Relaxed point defects in SiGaSe4Sc2 (P-3m1)

Each is one defect in a periodic cell, named by the atoms that it adds and removes. Nearby atoms may have rearranged, and its site needn't be the most stable one. Unless it was free, the lattice is the bulk crystal's, which may come from another functional.

One Se vacancy (Ga14Sc28Se55Si14), relaxed in HSE06:
111
Lattice="-9.6229 -3.3335 0 7.6983 -6.6669 0 0 0 32.1998" pbc="T T T"
Si -1.958 -7.79 0.448
Si 1.93 -7.766 0.439
Si -0.001 -4.451 0.44
Si -7.721 -4.42 0.357
Si -3.835 -4.419 0.448
Si 3.857 -4.438 0.432
Si -1.922 -1.059 0.45
Ga -7.373 -4.632 2.709
Ga 1.903 -7.747 2.843
Ga -0.071 -4.502 2.846
Ga 3.871 -4.437 2.849
Ga -1.67 -0.669 2.848
Ga -2.155 -8.178 2.85
Ga -3.725 -4.393 2.856
Se -0.123 -6.805 3.881
Se -3.837 -6.654 3.942
Se 3.857 -6.634 3.949
Se -1.836 -3.149 3.894
Se -5.748 -3.34 3.956
Se 1.904 -3.343 3.953
Se -1.947 -7.773 7.805
Se 1.901 -7.772 7.805
Se -7.722 -4.438 7.805
Se -3.872 -4.438 7.805
Se -0.023 -4.438 7.805
Se 3.827 -4.438 7.806
Se -1.947 -1.105 7.805
Sc -0.023 -8.882 9.136
Sc -5.796 -5.55 9.135
Sc -1.947 -5.549 9.134
Sc 1.902 -5.549 9.135
Sc 5.751 -5.549 9.136
Sc -3.872 -2.216 9.135
Sc -0.024 -2.217 9.136
Se -3.872 -6.661 10.944
Se -0.023 -6.661 10.944
Se 3.826 -6.661 10.944
Se 7.675 -6.661 10.945
Se -5.797 -3.327 10.944
Se -1.948 -3.327 10.944
Se 1.902 -3.327 10.944
Sc -0.023 -8.883 12.753
Sc -5.797 -5.549 12.753
Sc -1.948 -5.55 12.753
Sc 1.902 -5.55 12.753
Sc 5.751 -5.55 12.753
Sc -3.872 -2.216 12.753
Sc -0.023 -2.216 12.754
Se -1.948 -7.772 14.083
Se 1.902 -7.772 14.082
Se -7.721 -4.438 14.083
Se -3.872 -4.438 14.082
Se -0.023 -4.439 14.082
Se 3.826 -4.438 14.082
Se -1.948 -1.105 14.083
Se -0.034 -8.906 18.141
Se -5.808 -5.573 18.141
Se -1.959 -5.573 18.141
Se 1.89 -5.573 18.141
Se 5.74 -5.573 18.141
Se -3.883 -2.239 18.141
Se -0.034 -2.239 18.141
Sc -1.959 -7.795 19.471
Sc 1.89 -7.795 19.471
Sc -7.732 -4.461 19.471
Sc -3.883 -4.461 19.471
Sc -0.034 -4.461 19.471
Sc 3.815 -4.461 19.471
Sc -1.959 -1.128 19.471
Se -3.883 -6.684 21.279
Se -0.034 -6.684 21.279
Se 3.815 -6.684 21.279
Se -5.808 -3.35 21.279
Se -1.959 -3.35 21.279
Se 1.89 -3.35 21.279
Se -0.034 -0.017 21.279
Sc -1.958 -7.795 23.088
Sc 1.891 -7.795 23.089
Sc -7.732 -4.461 23.089
Sc -3.883 -4.461 23.088
Sc -0.034 -4.461 23.088
Sc 3.815 -4.461 23.088
Sc -1.959 -1.128 23.088
Se -0.034 -8.906 24.418
Se -5.808 -5.572 24.418
Se -1.958 -5.572 24.418
Se 1.891 -5.572 24.418
Se 5.74 -5.572 24.418
Se -3.883 -2.239 24.418
Se -0.034 -2.239 24.418
Se -1.925 -9.992 28.339
Se -0.008 -6.653 28.347
Se 3.827 -6.666 28.31
Se -3.855 -6.629 28.318
Se -5.771 -3.314 28.36
Se -1.924 -3.323 28.36
Se 1.927 -3.317 28.357
Ga 5.746 -5.531 29.398
Ga -0.008 -8.874 29.454
Ga -1.931 -5.553 29.47
Ga -5.769 -5.536 29.453
Ga 1.926 -5.549 29.453
Ga -3.841 -2.199 29.471
Ga -0.005 -2.208 29.462
Si 5.765 -5.539 31.787
Si -0.012 -8.845 31.86
Si -1.928 -5.565 31.881
Si -5.756 -5.544 31.871
Si 1.928 -5.544 31.859
Si -3.833 -2.196 31.883
Si -0.034 -2.223 31.87
